Relaxed structures: P63/mmc V2AlC(0001) on P-3m1 Ge2Sb2Te5(0001)

9 cells of V2AlC(0001) on 4 of Ge2Sb2Te5(0001), with [2-1-10] along [11-20]; the film is strained by −1.8% and −1.8% in the plane and +1.0% along its normal. The learned potential PET-MAD placed the film on the substrate, for up to three pairs of terminations. DFT then relaxed up to 6 Å on each side of the interface, with the rest of the substrate held and the rest of the film rigid, and the same atoms of each slab alone.

The interface (18 Al, 18 C, 16 Ge, 16 Sb, 40 Te and 36 V atoms), relaxed in r2SCAN+rVV10:
144
Lattice="8.4865 0 0 -4.2433 7.3495 0 0 0 60.48" pbc="T T F"
Te 2.125 1.227 7.68
Te 6.368 1.227 7.68
Te 0.003 4.902 7.68
Te 4.247 4.902 7.68
Sb 0.006 0.004 9.386
Sb 4.249 0.004 9.386
Sb -2.116 3.679 9.386
Sb 2.127 3.679 9.386
Te 0.002 2.452 11.401
Te 4.245 2.452 11.401
Te -2.12 6.127 11.401
Te 2.124 6.127 11.401
Ge 2.122 1.225 13.061
Ge 6.365 1.225 13.061
Ge 0 4.9 13.061
Ge 4.243 4.9 13.061
Te 0 0 14.78
Te 4.243 0 14.78
Te -2.122 3.675 14.78
Te 2.122 3.675 14.78
Ge 0 2.45 16.499
Ge 4.243 2.45 16.499
Ge -2.122 6.125 16.499
Ge 2.122 6.125 16.499
Te 2.122 1.225 18.158
Te 6.365 1.225 18.158
Te 0 4.9 18.158
Te 4.243 4.9 18.158
Sb 0 0 20.187
Sb 4.243 0 20.187
Sb -2.122 3.675 20.187
Sb 2.122 3.675 20.187
Te 0 2.45 21.89
Te 4.243 2.45 21.89
Te -2.122 6.125 21.89
Te 2.122 6.125 21.89
Te 2.122 1.225 25
Te 6.365 1.225 25
Te 0 4.9 25
Te 4.243 4.9 25
Sb 0 0 26.703
Sb 4.243 0 26.703
Sb -2.122 3.675 26.703
Sb 2.122 3.675 26.703
Te 0 2.45 28.732
Te 4.243 2.45 28.732
Te -2.122 6.125 28.732
Te 2.122 6.125 28.732
Ge 2.122 1.225 30.392
Ge 6.365 1.225 30.392
Ge 0 4.9 30.392
Ge 4.243 4.9 30.392
Te 0 0 32.11
Te 4.243 0 32.11
Te -2.122 3.675 32.11
Te 2.122 3.675 32.11
Ge 0 2.45 33.829
Ge 4.243 2.45 33.829
Ge -2.122 6.125 33.829
Ge 2.122 6.125 33.829
Te 2.18 1.222 35.474
Te 6.4 1.194 35.492
Te 0.043 4.881 35.554
Te 4.27 4.886 35.609
Sb 4.205 0.078 37.265
Sb 4.188 7.304 37.438
Sb 6.325 3.702 37.585
Sb 2.09 3.688 37.657
Te -1.905 6.083 39.406
Te 1.959 6.11 39.399
Te 4.284 2.375 39.508
Te -0.035 2.49 39.453
V 0.009 6.156 41.642
V 2.836 1.269 41.702
V 5.673 1.274 41.7
V -1.392 3.739 41.653
V 1.409 3.739 41.667
V 0.012 1.266 41.767
V 4.259 3.75 41.758
V -2.839 6.176 41.783
V 2.851 6.171 41.789
C 4.248 0.461 42.781
C 7.067 0.468 42.85
C 0 2.923 42.817
C 2.827 2.91 42.798
C 5.665 2.909 42.804
C -1.406 5.365 42.82
C 1.407 5.362 42.824
C 1.429 0.47 42.852
C 4.246 5.361 42.891
V 1.417 2.112 43.977
V 4.237 2.091 43.97
V 7.062 2.112 43.978
V 2.812 4.536 43.987
V 5.672 4.539 43.988
V -0.006 4.553 43.96
V -1.403 7.004 43.979
V 1.394 7.005 43.978
V 4.241 7.011 44.011
Al 0.003 1.28 46.15
Al 2.832 1.28 46.15
Al 5.661 1.28 46.15
Al -1.412 3.73 46.15
Al 1.417 3.73 46.15
Al 4.246 3.73 46.15
Al -2.826 6.18 46.15
Al 0.003 6.18 46.15
Al 2.832 6.18 46.15
V 1.418 2.1 48.311
V 4.247 2.1 48.311
V 7.076 2.1 48.311
V 0.004 4.55 48.311
V 2.833 4.55 48.311
V 5.662 4.55 48.311
V -1.411 6.999 48.311
V 1.418 6.999 48.311
V 4.247 6.999 48.311
C 1.418 0.467 49.464
C 4.247 0.467 49.464
C 7.075 0.467 49.464
C 0.003 2.917 49.464
C 2.832 2.917 49.464
C 5.661 2.917 49.464
C -1.411 5.366 49.464
C 1.418 5.366 49.464
C 4.247 5.366 49.464
V 0.004 1.282 50.603
V 2.833 1.282 50.603
V 5.662 1.282 50.603
V -1.41 3.732 50.603
V 1.418 3.732 50.603
V 4.247 3.732 50.603
V -2.825 6.182 50.603
V 0.004 6.182 50.603
V 2.833 6.182 50.603
Al 1.419 2.1 52.813
Al 4.248 2.1 52.813
Al 7.076 2.1 52.813
Al 0.004 4.55 52.813
Al 2.833 4.55 52.813
Al 5.662 4.55 52.813
Al -1.41 7 52.813
Al 1.419 7 52.813
Al 4.248 7 52.813

The strained slab of P63/mmc V2AlC(0001) alone (18 Al, 18 C and 36 V atoms), relaxed in r2SCAN+rVV10:
72
Lattice="8.4865 0 0 -4.2433 7.3495 0 0 0 25.6" pbc="T T F"
V 0 1.264 7.259
V 2.831 1.264 7.259
V 5.659 1.264 7.259
V -1.413 3.714 7.259
V 1.415 3.714 7.259
V 4.245 3.714 7.259
V -2.828 6.164 7.259
V 0.001 6.165 7.259
V 2.83 6.164 7.259
C 1.406 0.453 8.33
C 4.235 0.453 8.332
C 7.064 0.453 8.331
C -0.008 2.903 8.331
C 2.821 2.903 8.331
C 5.65 2.903 8.331
C -1.422 5.353 8.331
C 1.407 5.352 8.331
C 4.235 5.353 8.331
V 1.403 2.088 9.5
V 4.232 2.088 9.501
V 7.061 2.088 9.501
V -0.011 4.538 9.5
V 2.818 4.538 9.5
V 5.647 4.538 9.5
V -1.426 6.988 9.5
V 1.403 6.988 9.501
V 4.232 6.988 9.5
Al -0.005 1.267 11.679
Al 2.823 1.267 11.679
Al 5.652 1.267 11.679
Al -1.42 3.717 11.679
Al 1.409 3.717 11.679
Al 4.238 3.717 11.679
Al -2.834 6.167 11.679
Al -0.005 6.167 11.679
Al 2.823 6.167 11.679
V 1.41 2.086 13.84
V 4.239 2.086 13.84
V 7.068 2.086 13.84
V -0.005 4.536 13.84
V 2.824 4.536 13.84
V 5.653 4.536 13.84
V -1.419 6.986 13.84
V 1.41 6.986 13.84
V 4.239 6.986 13.84
C 1.409 0.454 14.992
C 4.238 0.454 14.992
C 7.067 0.454 14.992
C -0.005 2.903 14.992
C 2.824 2.903 14.992
C 5.653 2.903 14.992
C -1.419 5.353 14.992
C 1.409 5.353 14.992
C 4.238 5.353 14.992
V -0.004 1.269 16.131
V 2.825 1.269 16.131
V 5.653 1.269 16.131
V -1.419 3.719 16.131
V 1.41 3.719 16.131
V 4.239 3.719 16.131
V -2.833 6.168 16.131
V -0.004 6.168 16.131
V 2.825 6.168 16.131
Al 1.41 2.087 18.341
Al 4.239 2.087 18.341
Al 7.068 2.087 18.341
Al -0.004 4.537 18.341
Al 2.825 4.537 18.341
Al 5.654 4.537 18.341
Al -1.418 6.987 18.341
Al 1.41 6.987 18.341
Al 4.239 6.987 18.341
